Relaxed structures: F-43m AlSb(110) on I-42d CuAlTe2(110)

2 cells of AlSb(110) on 1 of CuAlTe2(110), with [1-1-2] along [1-11]; the film is strained by −2.4% and −3.0% in the plane and +2.0% along its normal. The learned potential PET-MAD placed the film on the substrate, for up to three pairs of terminations. DFT then relaxed up to 6 Å on each side of the interface, with the rest of the substrate held and the rest of the film rigid, and the same atoms of each slab alone.

The strained slab of F-43m AlSb(110) alone (22 Al and 22 Sb atoms), relaxed in r2SCAN+rVV10:
44
Lattice="7.3394 0 0 -2.4061 6.9338 0 0 0 35.84" pbc="T T F"
Sb 3.541 2.681 6.52
Sb -1.331 6.148 6.521
Al 3.355 0.203 7.334
Al 5.822 3.67 7.334
Al 2.578 3.364 8.923
Al -2.294 6.831 8.923
Sb 0.077 2.533 9.082
Sb 2.544 6 9.082
Sb 3.708 2.559 11.218
Sb -1.164 6.026 11.218
Al -1.133 3.392 11.283
Al 1.334 6.859 11.283
Sb 0.063 2.537 13.472
Al 2.551 3.379 13.473
Sb 2.529 6.004 13.472
Al -2.322 6.846 13.473
Sb 3.732 2.537 15.696
Al -1.119 3.379 15.697
Sb -1.14 6.004 15.696
Al 1.348 6.846 15.697
Sb 0.063 2.537 17.921
Al 2.551 3.379 17.921
Sb 2.529 6.004 17.921
Al -2.322 6.846 17.921
Sb 3.732 2.537 20.145
Al -1.119 3.379 20.145
Sb -1.14 6.004 20.145
Al 1.348 6.846 20.145
Sb 0.063 2.537 22.369
Al 2.551 3.379 22.369
Sb 2.529 6.004 22.369
Al -2.322 6.846 22.369
Sb 3.71 2.556 24.617
Al -1.137 3.393 24.558
Sb -1.162 6.023 24.617
Al 1.329 6.86 24.558
Sb 0.069 2.532 26.753
Sb 2.536 5.999 26.753
Al 2.574 3.361 26.92
Al -2.299 6.828 26.92
Al 3.329 0.201 28.477
Al 5.796 3.668 28.477
Sb 3.535 2.667 29.316
Sb -1.338 6.133 29.316
